Relaxed structures: amorphous In61Ga17Zn14Ge8 oxide

A learned potential made each cell by melting and quenching, and DFT then relaxed it at 0 K.

A cell of the glass, with its volume free (Ga7Ge3In25O60Zn6), relaxed in r2SCAN+rVV10:
101
Lattice="11.0028 0 0 0 11.0028 0 0 0 11.0028" pbc="T T T"
In 6.978 0.669 0.021
Ga 3.642 0.424 0.209
In 10.39 10.945 0.224
O 0.455 4.878 0.352
O 0.87 9.421 0.394
O 3.158 3.899 0.552
O 0.33 1.862 0.682
Zn 9.706 3.022 0.884
In 2.268 5.785 0.9
O 3.8 9.723 0.885
O 8.792 1.252 0.959
O 6.078 7.987 1.043
In 8.002 8.762 1.012
O 5.218 1.13 1.056
In 6.279 5.901 1.11
O 9.4 7.176 1.173
O 6.265 3.777 1.584
O 2.826 1.264 1.819
In 4.373 2.822 1.94
In 0.228 8.19 1.984
O 9.74 9.769 1.996
O 7.12 10.435 2.051
Ga 1.197 1.852 2.355
O 2.171 7.236 2.376
O 9.274 3.939 2.473
In 5.103 10.24 2.472
O 7.401 5.853 2.876
In 8.824 0.485 2.979
O 1.289 3.636 2.971
Ga 7.476 3.857 3.018
O 4.823 6.405 3.294
O 10.934 0.934 3.393
Zn 8.857 7.051 3.365
O 10.717 6.956 3.624
In 10.644 4.844 3.741
O 3.84 3.67 3.752
Ga 3.398 7.511 3.761
O 4.965 0.753 4.013
O 7.765 2.221 3.992
O 4.303 9.092 3.996
Ge 6.264 6.37 4.341
O 7.422 7.817 4.406
Ge 2.26 3.463 4.579
O 6.428 4.472 4.635
O 2.212 1.708 4.778
Ga 0.895 0.445 4.887
O 1.91 9.909 4.966
O 8.501 10.808 4.984
In 6.629 0.845 5.203
O 9.091 5.178 5.189
Zn 4.898 3.405 5.35
O 0.821 4.231 5.382
O 2.639 7.077 5.455
In 3.876 10.625 5.453
Zn 7.549 9.019 5.883
In 7.826 3.659 6.008
O 5.659 6.619 6.008
O 3.199 4.051 6.188
In 1.378 8.46 6.349
Zn 3.877 5.971 6.423
O 5.886 10.193 6.384
O 0.128 0.24 6.527
O 5.985 2.358 6.548
Ga 9.337 0.551 6.554
O 10.431 8.156 6.691
O 9.122 2.323 6.867
In 9.47 6.311 6.879
O 3.415 0.692 7.211
In 1.391 4.234 7.391
O 8.022 7.767 7.529
O 8.305 10.387 7.503
O 7.66 4.836 7.724
O 10.588 5.061 8.088
In 6.432 6.547 8.098
O 4.528 5.717 8.227
In 1.54 0.425 8.258
O 1.844 9.237 8.268
In 4.911 1.625 8.403
Zn 9.928 3.12 8.416
O 0.784 2.487 8.452
In 9.566 9.096 8.524
In 6.496 9.92 8.476
O 5.524 8.207 8.949
O 7.079 1.749 9.228
O 2.358 4.596 9.193
O 10.699 10.79 9.204
O 5.075 3.417 9.548
In 7.224 3.779 9.558
O 10.54 7.587 9.563
Ge 4.031 4.827 9.666
O 5.183 10.953 9.708
Ga 1.202 8.438 9.838
O 2.749 1.294 9.871
O 9.262 3.703 10.141
O 8.065 9.844 10.207
O 7.442 5.778 10.293
In 1.54 3.042 10.429
O 2.49 7.296 10.408
In 9.769 5.826 10.474
In 4.42 8.164 10.667
O 4.519 5.949 10.977

A cell of the glass, with its volume free (Ga7Ge3In25O60Zn6), relaxed in r2SCAN+rVV10:
101
Lattice="10.9173 0 0 0 10.9173 0 0 0 10.9173" pbc="T T T"
O 0.848 8.401 0.004
O 9.586 0.162 0.063
Ga 6.006 3.462 0.208
O 9.794 6.131 0.172
In 4.079 5.803 0.342
O 9.915 2.825 0.737
O 7.136 10.755 0.743
Zn 5.198 0.1 0.79
O 1.353 0.625 0.78
O 3.95 9.492 0.765
O 5.968 5.141 0.959
In 8.205 1.652 1.075
In 8.479 7.501 1.084
O 5.685 2.101 1.421
Ga 1.469 7.225 1.455
O 2.964 2.785 1.581
In 10.127 4.586 1.675
In 10.81 10.076 1.681
O 3.268 6.792 1.929
O 6.552 7.795 1.909
O 9.175 9.02 2.281
In 4.566 8.415 2.425
Ga 1.61 1.653 2.472
O 0.619 5.894 2.499
O 8.65 5.964 2.588
O 1.308 8.74 2.563
In 7.476 10.071 2.85
In 6.595 5.762 2.869
O 5.425 10.421 2.906
O 8.215 1.177 3.12
In 4.501 2.76 3.117
O 0.621 3.139 3.085
O 0.265 0.5 3.248
O 6.108 3.97 3.717
O 9.001 3.698 3.845
O 2.892 1.276 3.859
In 1.563 4.768 4.009
O 5.401 6.791 4.18
In 10.003 1.898 4.255
O 3.777 8.784 4.338
Zn 7.343 2.637 4.404
O 3.381 3.979 4.45
In 9.478 5.641 4.501
In 1.664 8.425 4.558
In 4.231 10.78 4.605
O 5.424 1.74 4.934
O 7.562 9.45 4.87
O 10.607 7.459 5.073
O 2.251 6.475 5.273
In 4.223 5.595 5.412
O 0.128 4.739 5.618
In 5.843 8.239 5.622
Zn 1.91 1.154 5.658
O 7.863 6.39 5.67
O 1.991 10.061 5.899
O 8.292 1.58 5.968
O 0.166 1.779 6.127
In 9.071 8.41 6.089
O 5.195 10.194 6.396
Ge 4.889 2.443 6.482
Zn 0.666 6.358 6.613
In 7.219 10.812 6.602
O 5.205 4.141 6.708
O 10.319 9.889 6.815
O 3.421 1.58 6.939
O 4.739 7.012 6.928
Zn 10.564 3.613 7.12
O 8.553 4.124 7.159
O 7.265 8.622 7.227
Ge 8.104 5.788 7.345
Ga 10.193 0.693 7.52
Ga 1.218 9.68 7.548
O 5.976 1.676 7.702
O 9.443 6.9 7.712
O 1.117 7.789 7.954
O 2.99 5.252 8.119
In 3.202 7.433 8.246
In 4.538 0.067 8.323
In 7.898 2.463 8.253
O 8.4 0.292 8.386
Zn 5.025 5.116 8.42
O 10.032 2.333 8.515
O 0.276 5.132 8.46
O 6.879 5.875 8.588
O 2.996 9.515 8.572
O 0.746 0.118 8.771
In 6.482 7.951 9.073
Ge 1.756 4.719 9.268
O 6.106 9.985 9.346
In 10.547 7.172 9.497
O 4.68 6.987 9.674
O 1.734 3.022 9.79
Ga 8.003 10.291 10.034
O 4.46 3.866 10.105
O 8.383 8.415 10.057
O 3.847 0.847 10.172
In 0.062 1.633 10.257
O 7.425 2.744 10.263
In 2.356 10.036 10.551
Ga 3.275 2.486 10.713
O 2.008 5.779 10.666

A cell of the glass, with its volume free (Ga7Ge4In25O61Zn5), relaxed in r2SCAN+rVV10:
102
Lattice="10.9785 0 0 0 10.9785 0 0 0 10.9785" pbc="T T T"
In 1.675 6.031 0.122
O 1.067 8.107 0.061
O 9.273 7.558 0.485
O 1.264 10.922 0.507
O 5.938 0.148 0.762
O 6.279 5.742 0.794
O 3.547 5.742 1.241
In 2.454 9.342 1.196
Ge 10.527 10.827 1.192
O 10.246 1.614 1.344
O 9.122 4.565 1.301
In 5.011 7.355 1.359
O 7.378 2.303 1.555
Ga 10.743 7.728 1.636
O 3.178 1.004 1.702
O 5.007 3.37 1.778
O 0.836 6.229 1.961
O 1.512 3.423 2.122
In 7.01 4.286 2.062
O 6.704 8.341 2.113
Zn 6.982 10.211 2.148
Zn 5.127 1.427 2.206
O 0.222 9.437 2.333
O 8.948 10.625 2.327
O 3.689 8.546 2.618
Ge 2.013 1.814 2.803
In 3.491 4.345 2.83
In 10.762 4.76 2.944
In 8.629 1.693 3.021
O 9.873 6.895 3.307
O 0.694 1.024 3.647
In 7.707 7.351 3.598
O 5.826 0.002 3.674
O 9.372 3.49 3.836
O 7.256 5.314 3.893
O 3.177 2.435 3.986
In 10.28 10.288 4.196
In 4.702 9.258 4.272
O 6.978 2.468 4.353
O 4.033 5.195 4.567
O 8.894 8.675 4.748
O 6.034 7.783 4.817
O 9.219 0.902 4.916
Ge 10.598 7.498 4.907
O 0.601 4.286 4.952
O 1.261 6.788 4.964
Ga 7.805 3.949 5.127
In 10.691 2.351 5.235
O 0.277 9.063 5.512
In 6.453 0.883 5.592
O 3.226 9.733 5.58
Zn 3.02 2.134 5.865
In 2.451 5.183 5.945
In 5.504 6.095 5.917
Zn 2.133 8.206 6.018
O 9.641 6.576 6.105
O 1.191 1.784 6.532
Ga 10.558 5.022 6.493
O 4.523 1.054 6.568
O 9.254 3.685 6.552
O 6.659 4.46 6.553
O 3.672 6.758 6.68
O 7.423 10.316 6.691
In 8.394 8.492 6.78
O 3.413 3.574 7.166
O 6.973 7.129 7.348
O 7.068 1.823 7.504
O 1.019 5.093 7.534
In 3.455 10.376 7.564
O 10.029 0.23 7.889
Ga 8.23 0.427 7.982
O 1.957 8.464 8.006
Ga 0.511 1.249 8.142
In 7.794 3.722 8.226
O 4.847 9 8.239
In 4.829 2.387 8.25
O 9.481 8.475 8.599
Zn 2.089 3.974 8.719
In 3.636 7.344 8.704
O 1.752 0 8.773
Ge 6.844 6.733 9.04
O 5.306 5.975 9.161
In 0.436 9.26 9.151
O 4.315 0.571 9.354
O 8.172 5.577 9.37
O 0.887 2.436 9.539
O 8.818 2.478 9.622
O 2.864 5.619 9.566
O 7.545 10.688 9.609
O 6.163 3.225 9.672
O 3.459 3.067 9.959
In 5.495 9.883 10.002
O 6.934 8.136 10.122
Ga 8.599 8.977 10.176
O 10.887 5.064 10.364
In 2.599 1.263 10.482
In 7.161 1.587 10.637
In 4.726 4.565 10.734
O 9.969 10.114 10.666
In 10.357 3.089 10.865
Ga 9.25 5.804 10.882
O 4.012 8.557 10.872

A cell of the glass, with its volume free (Ga7Ge3In25O60Zn6), relaxed in r2SCAN+rVV10:
101
Lattice="10.8407 0 0 0 10.8407 0 0 0 10.8407" pbc="T T T"
In 9.587 2.945 0.038
In 9.046 8.042 0.033
O 0.349 1.604 0.33
O 3.001 2.055 0.596
O 1.754 7.028 0.598
O 7.294 7.062 0.578
O 8.749 10.017 0.622
O 1.694 10.123 0.683
Ge 4.719 1.756 0.825
In 3.728 6.516 0.855
O 0.016 4.437 1.076
O 4.877 10.83 1.09
O 7.982 4.402 1.282
O 8.454 1.624 1.429
O 10.01 7.478 1.815
In 1.662 0.981 2.018
O 2.893 4.791 1.952
In 1.049 8.491 1.978
O 5.297 2.827 2.067
O 5.326 6.104 2.197
Ge 1.26 4.354 2.322
In 9.458 5.536 2.305
Ge 6.698 7.165 2.258
Zn 9.237 10.802 2.327
O 3.341 8.267 2.364
In 7.36 2.865 2.712
O 6.566 8.792 2.928
O 0.322 10.401 2.914
In 4.655 9.906 2.964
O 1.177 2.778 3.122
In 4.484 4.406 3.282
O 3.224 0.563 3.395
O 7.928 6.594 3.44
O 0.472 5.328 3.658
O 9.079 3.818 3.75
O 6.345 4.157 4.148
O 1.285 7.941 4.089
O 6.728 1.453 4.22
Ga 3.151 7.684 4.165
O 8.921 10.261 4.154
O 3.641 5.934 4.567
In 7.89 8.524 4.731
O 4.459 8.838 4.764
In 10.758 3.211 4.874
O 3.744 3.231 5.036
In 0.13 9.93 5.062
In 7.996 4.994 5.152
Ga 0.33 6.683 5.163
In 2.711 1.081 5.341
In 8.104 0.78 5.567
O 0.602 1.286 5.591
In 5.665 2.602 5.664
O 9.927 8.078 5.672
Ga 2.86 4.805 5.851
O 7.446 6.898 6.029
O 2.028 9.916 5.989
O 9.896 5.455 6.136
O 1.395 3.77 6.242
Zn 5.132 9.675 6.346
O 7.102 9.791 6.331
O 4.485 0.765 6.408
O 9.262 2.548 6.381
O 1.681 6.403 6.435
O 6.743 4.219 6.738
O 9.53 10.705 6.883
In 5.841 6.107 7.069
O 6.833 1.597 7.287
O 3.966 5.314 7.327
Ga 10.519 1.429 7.417
In 9.027 7.131 7.5
Zn 3.075 7.286 7.467
O 4.921 8.023 7.511
In 0.439 4.765 7.841
Zn 7.976 3.066 7.864
Zn 2.096 9.94 7.867
Ga 8.032 10.377 8.089
O 0.811 0.38 8.539
In 5.096 1.176 8.487
O 3.564 2.799 8.601
O 0.165 2.875 8.685
O 6.999 6.337 8.79
O 8.311 8.622 8.801
O 10.362 6.335 8.882
O 2.365 8.305 8.92
Ga 3.612 4.566 9.038
O 3.385 0.134 9.098
O 1.977 5.387 9.217
O 6.388 10.36 9.151
O 8.88 0.845 9.264
In 6.173 8.251 9.281
O 8.35 3.85 9.507
In 1.937 1.879 9.575
Ga 1.084 7.13 9.713
O 10.797 8.626 10.044
O 5.889 1.978 10.349
O 4.767 5.137 10.341
In 10.525 10.642 10.262
In 6.873 4.997 10.444
In 3.411 9.567 10.591
Zn 7.446 0.597 10.715
O 4.78 8.098 10.768

A cell of the glass, with its volume free (Ga7Ge3In25O60Zn6), relaxed in r2SCAN+rVV10:
101
Lattice="10.9343 0 0 0 10.9343 0 0 0 10.9343" pbc="T T T"
O 5.12 7.663 0.201
O 8.668 10.562 0.219
Ga 1.927 1.098 0.649
In 2.078 4.389 0.575
In 4.882 5.651 0.785
Zn 7.829 6.02 0.806
O 7.734 7.982 0.828
O 6.063 10.375 0.792
O 6.982 2.212 0.919
In 9.684 8.702 0.89
O 3.753 1.039 0.994
O 9.771 6.37 1.056
Ge 6.169 8.682 1.146
Ga 7.531 0.519 1.558
O 3.079 5.804 1.826
O 2.098 8.72 1.993
O 0.861 0.879 2.118
O 6.499 5.413 2.161
O 1.129 3.675 2.297
O 9.034 3.966 2.31
Ga 4.639 1.133 2.614
In 10.433 2.363 2.627
O 8.803 1.097 2.833
In 7.026 3.396 2.752
Ga 9.853 5.547 2.751
O 5.81 8.336 2.829
O 10.09 9.217 2.78
O 4.991 2.89 3.051
O 6.329 0.334 3.173
In 1.047 10.081 3.217
In 2.341 7.085 3.343
O 0.464 5.959 3.619
O 8.732 6.657 3.739
O 3.67 0.034 3.77
In 6.701 6.688 3.861
Ga 1.388 4.338 4.011
In 5.157 9.604 4.452
O 10.608 3.41 4.577
Zn 4.149 3.729 4.569
In 9.876 8.177 4.616
In 7.85 0.761 4.721
O 2.838 5.374 4.743
O 3.661 8.092 4.749
O 1.025 8.399 4.653
O 7.64 2.929 4.781
O 2.324 2.836 4.915
O 5.634 5.177 4.861
O 0.891 0.246 4.996
Zn 2.695 0.92 5.195
O 8.982 10.021 5.405
O 6.23 7.952 5.488
Ge 9.401 3.327 5.87
In 4.435 6.46 6.026
O 6.345 10.726 5.997
In 2.262 8.854 6.246
O 4.742 2.782 6.321
O 9.118 1.656 6.375
In 6.514 3.985 6.415
O 8.466 4.746 6.403
In 10.529 0.147 6.597
O 9.255 7.675 6.569
O 3.417 10.727 6.699
In 1.694 3.31 6.802
In 7.545 8.991 6.801
O 10.658 3.881 7.249
Zn 9.891 5.837 7.197
In 5.334 1.007 7.384
O 3.339 7.492 7.436
O 0.687 6.785 7.514
O 0.876 9.703 7.612
O 5.56 5.502 7.699
O 0.954 1.586 7.802
O 2.824 4.64 7.826
O 6.462 2.926 8.341
O 9.015 9.995 8.253
In 10.384 8.299 8.365
O 6.588 8.14 8.464
In 2.361 0.171 8.589
Ga 2.04 6.175 8.585
In 4.51 3.741 8.712
Zn 7.124 6.299 8.775
O 3.987 1.586 8.919
O 9.115 6.553 8.995
In 4.632 8.043 9.043
O 6.506 0.177 9.091
In 10.767 2.772 9.255
O 8.95 1.664 9.351
Ge 8.22 0.076 9.474
O 3.724 9.78 9.665
O 0.959 5.195 9.894
O 2.941 7.038 9.953
In 7.577 3.207 10.092
O 9.473 4.049 10.256
Ga 10.201 5.764 10.277
Zn 4.857 0.374 10.394
O 6.735 5.188 10.382
O 0.089 8.136 10.36
O 1.376 10.7 10.428
O 1.365 2.578 10.642
O 3.987 4.164 10.652
In 2.12 8.745 10.874

A cell of the glass, with its volume free (Ga7Ge3In25O60Zn6), relaxed in r2SCAN+rVV10:
101
Lattice="10.9216 0 0 0 10.9216 0 0 0 10.9216" pbc="T T T"
Ga 5.501 2.533 0.018
O 9.597 8.721 0.036
O 3.595 7.13 0.134
O 6.992 1.527 0.174
O 5.289 4.347 0.216
In 9.034 2.226 0.262
O 1.726 9.546 0.341
Ge 9.964 7.032 0.445
In 5.324 8.278 0.439
O 10.857 3.409 0.552
Ge 3.028 10.902 0.819
Zn 7.335 10.668 0.877
O 8.172 3.999 1.043
O 0.616 6.596 1.038
In 10.672 10.248 1.047
O 4.171 1.664 1.137
Zn 2.212 7.827 1.257
In 1.802 3.061 1.361
O 1.629 0.848 1.641
O 6.005 6.543 1.622
O 4.139 9.814 1.586
O 8.826 6.599 1.739
O 8.928 0.498 1.782
O 2.723 4.852 1.836
O 6.717 9.224 1.997
In 4.753 5.073 2.24
In 9.307 4.698 2.653
O 10.907 9.203 2.831
Ga 4.57 1.923 2.931
In 7.31 7.434 2.943
O 5.763 3.319 3.025
In 1.386 5.739 3.195
O 2.535 7.495 3.182
O 0.204 3.793 3.331
O 2.875 2.538 3.4
Ga 8.676 0.86 3.555
Zn 5.869 9.905 3.637
In 1.52 0.851 3.769
O 8.547 2.761 3.805
O 10.432 6.379 3.831
Ge 10.298 8.12 4.041
O 4.978 0.643 4.141
O 10.421 0.95 4.13
O 7.657 5.439 4.151
O 4.162 5.158 4.308
Ga 7.011 3.684 4.355
O 5.764 7.994 4.369
O 7.509 10.796 4.536
O 8.599 8.25 4.551
Ga 10.443 2.699 4.84
In 2.46 8.569 4.903
O 2.525 10.565 5.014
Ga 4.776 6.649 5.139
In 2.718 3.74 5.189
O 1.525 5.434 5.404
O 0.42 8.514 5.426
O 1.278 2.204 5.521
O 6.584 3.038 6.043
In 7.865 6.757 5.968
In 5.132 1.313 6.104
O 9.689 3.883 6.064
O 3.565 7.473 6.325
Ga 10.872 5.246 6.434
O 5.959 5.977 6.474
In 8.019 10.252 6.478
Zn 1.887 0.613 6.667
O 9.235 1.115 6.748
O 3.905 3.09 6.745
O 9.727 6.643 6.847
O 7.129 8.324 7.274
O 3.728 0.497 7.431
O 6.533 0.453 7.368
In 8.3 2.891 7.424
In 10.86 8.34 7.464
In 5.427 4.197 7.67
Zn 2.429 6.194 7.657
O 1.026 10.198 7.821
O 0.958 4.941 7.939
In 5.274 7.403 8.034
O 9.304 9.58 8.085
O 1.119 1.989 8.304
In 10.39 0.659 8.453
O 4.096 5.626 8.501
O 7.225 4.319 8.611
O 1.465 7.59 8.592
In 3.086 2.164 8.754
O 4.401 8.985 8.993
In 5.335 10.897 8.979
O 5.132 2.26 9.132
O 9.463 2.728 9.118
In 2.383 9.334 9.203
In 0.406 3.694 9.44
In 8.096 8.372 9.35
O 6.455 7.07 9.817
O 9.16 6.355 9.934
O 3.281 0.311 10.015
O 2.489 3.608 10.243
O 6.675 9.761 10.199
Zn 3.533 5.311 10.431
O 10.249 0.609 10.472
In 7.288 5.277 10.571
